Relaxed structures: SrZnGe2O6

In SrZnGe2O6, every Sr atom was replaced by Ca or Ba. Each began in the structure of SrZnGe2O6, and the atoms and the lattice relaxed within its symmetry.

SrZnGe2O6 (R-3), relaxed in PBEsol+D3(BJ)+U (VASP):
{"group": "R-3", "cell": {"a": 4.999, "c": 17.763}, "sites": [["Ge", "6c", 0, 0, 0.1744], ["O", "18f", 0.0086, 0.6532, 0.5584], ["Sr", "3a", 0, 0, 0], ["Zn", "3b", 0, 0, 0.5]]}

SrZnGe2O6 (R-3), relaxed in WC (SIESTA):
{"group": "R-3", "cell": {"a": 5.086, "c": 18.048}, "sites": [["Ge", "6c", 0, 0, 0.1746], ["O", "18f", 0.0089, 0.646, 0.5584], ["Sr", "3a", 0, 0, 0], ["Zn", "3b", 0, 0, 0.5]]}

CaZnGe2O6 (R-3), relaxed in HSE06 (our DFT code):
{"group": "R-3", "cell": {"a": 5.028, "c": 16.942}, "sites": [["Ca", "3a", 0, 0, 0], ["Ge", "6c", 0, 0, 0.1763], ["O", "18f", 0.0106, 0.3691, 0.5608], ["Zn", "3b", 0, 0, 0.5]]}

CaZnGe2O6 (R-3), relaxed in PBEsol (our DFT code):
{"group": "R-3", "cell": {"a": 5.038, "c": 16.872}, "sites": [["Ca", "3a", 0, 0, 0], ["Ge", "6c", 0, 0, 0.1767], ["O", "18f", 0.0113, 0.3673, 0.5618], ["Zn", "3b", 0, 0, 0.5]]}

CaZnGe2O6 (R-3), relaxed in r2SCAN (our DFT code):
{"group": "R-3", "cell": {"a": 5.03, "c": 16.923}, "sites": [["Ca", "3a", 0, 0, 0], ["Ge", "6c", 0, 0, 0.1765], ["O", "18f", 0.0103, 0.3677, 0.5611], ["Zn", "3b", 0, 0, 0.5]]}

CaZnGe2O6 (R-3), relaxed in WC (SIESTA):
{"group": "R-3", "cell": {"a": 5.071, "c": 16.968}, "sites": [["Ca", "3a", 0, 0, 0], ["Ge", "6c", 0, 0, 0.1771], ["O", "18f", 0.0129, 0.6475, 0.5623], ["Zn", "3b", 0, 0, 0.5]]}

BaZnGe2O6 (R-3), relaxed in PBEsol (our DFT code):
{"group": "R-3", "cell": {"a": 5.067, "c": 19.003}, "sites": [["Ba", "3a", 0, 0, 0], ["Ge", "6c", 0, 0, 0.1725], ["O", "18f", 0.005, 0.6417, 0.5546], ["Zn", "3b", 0, 0, 0.5]]}

BaZnGe2O6 (R-3), relaxed in r2SCAN (our DFT code):
{"group": "R-3", "cell": {"a": 5.057, "c": 19.171}, "sites": [["Ba", "3a", 0, 0, 0], ["Ge", "6c", 0, 0, 0.1723], ["O", "18f", 0.0043, 0.3639, 0.5537], ["Zn", "3b", 0, 0, 0.5]]}

BaZnGe2O6 (R-3), relaxed in PBEsol+D3(BJ)+U (VASP):
{"group": "R-3", "cell": {"a": 5.011, "c": 18.817}, "sites": [["Ba", "3a", 0, 0, 0], ["Ge", "6c", 0, 0, 0.1725], ["O", "18f", 0.0058, 0.652, 0.555], ["Zn", "3b", 0, 0, 0.5]]}

BaZnGe2O6 (R-3), relaxed in WC (SIESTA):
{"group": "R-3", "cell": {"a": 5.1, "c": 19.119}, "sites": [["Ba", "3a", 0, 0, 0], ["Ge", "6c", 0, 0, 0.1727], ["O", "18f", 0.0058, 0.6448, 0.555], ["Zn", "3b", 0, 0, 0.5]]}

BaZnGe2O6 (R-3), held on the lattice of SrZnGe2O6, relaxed in HSE06 (our DFT code):
{"group": "R-3", "cell": {"a": 5.041, "c": 17.994}, "sites": [["Ba", "3a", 0, 0, 0], ["Ge", "6c", 0, 0, 0.1739], ["O", "18f", 0.0026, 0.3613, 0.5558], ["Zn", "3b", 0, 0, 0.5]]}

BaZnGe2O6 (R-3), held on the lattice of SrZnGe2O6, relaxed in PBEsol (our DFT code):
{"group": "R-3", "cell": {"a": 5.052, "c": 17.931}, "sites": [["Ba", "3a", 0, 0, 0], ["Ge", "6c", 0, 0, 0.174], ["O", "18f", 0.0023, 0.3589, 0.5567], ["Zn", "3b", 0, 0, 0.5]]}

BaZnGe2O6 (R-3), held on the lattice of SrZnGe2O6, relaxed in r2SCAN (our DFT code):
{"group": "R-3", "cell": {"a": 5.044, "c": 18.031}, "sites": [["Ba", "3a", 0, 0, 0], ["Ge", "6c", 0, 0, 0.1739], ["O", "18f", 0.0017, 0.6422, 0.5559], ["Zn", "3b", 0, 0, 0.5]]}

BaZnGe2O6 (R-3), held on the lattice of SrZnGe2O6, relaxed in WC (SIESTA):
{"group": "R-3", "cell": {"a": 5.086, "c": 18.046}, "sites": [["Ba", "3a", 0, 0, 0], ["Ge", "6c", 0, 0, 0.1744], ["O", "18f", 0.003, 0.3566, 0.5571], ["Zn", "3b", 0, 0, 0.5]]}
